Relaxed crystal structures

Ti2MoHg (P4/mmm), relaxed in r2SCAN:
{"group": "P4/mmm", "cell": {"a": 3.269, "c": 6.387}, "sites": [["Ti", "2g", 0, 0, 0.2213], ["Mo", "1c", 0.5, 0.5, 0], ["Hg", "1d", 0.5, 0.5, 0.5]]}

Ti2MoHg (Fm-3m), relaxed in r2SCAN:
{"group": "Fm-3m", "cell": {"a": 6.454}, "sites": [["Ti", "8c", 0.25, 0.25, 0.25], ["Mo", "4a", 0, 0, 0], ["Hg", "4b", 0.5, 0.5, 0.5]]}

NbMo2B4 (Immm), relaxed in r2SCAN:
{"group": "Immm", "cell": {"a": 3.092, "b": 3.197, "c": 13.919}, "sites": [["Nb", "2a", 0, 0, 0], ["Mo", "4j", 0.5, 0, 0.1857], ["B", "4i", 0, 0, 0.434], ["B", "4j", 0.5, 0, 0.3652]]}

SrMo6Te6 (P-6), relaxed in r2SCAN:
{"group": "P-6", "cell": {"a": 9.397, "c": 4.597}, "sites": [["Sr", "1a", 0, 0, 0], ["Mo", "3j", 0.194, 0.4899, 0], ["Mo", "3k", 0.1556, 0.6304, 0.5], ["Te", "3j", 0.4127, 0.3667, 0], ["Te", "3k", 0.0294, 0.2869, 0.5]]}

TiMo3As4 (Pm), relaxed in r2SCAN:
{"group": "Pm", "cell": {"a": 6.033, "b": 3.415, "c": 6.399, "beta": 90.41}, "sites": [["Ti", "1a", 0, 0, 0], ["Mo", "1a", 0.4919, 0, 0.1296], ["Mo", "1b", 0.4795, 0.5, 0.4985], ["Mo", "1b", 0.976, 0.5, 0.6321], ["As", "1a", 0.1842, 0, 0.3925], ["As", "1a", 0.6826, 0, 0.745], ["As", "1b", 0.3007, 0.5, 0.8798], ["As", "1b", 0.7909, 0.5, 0.2393]]}
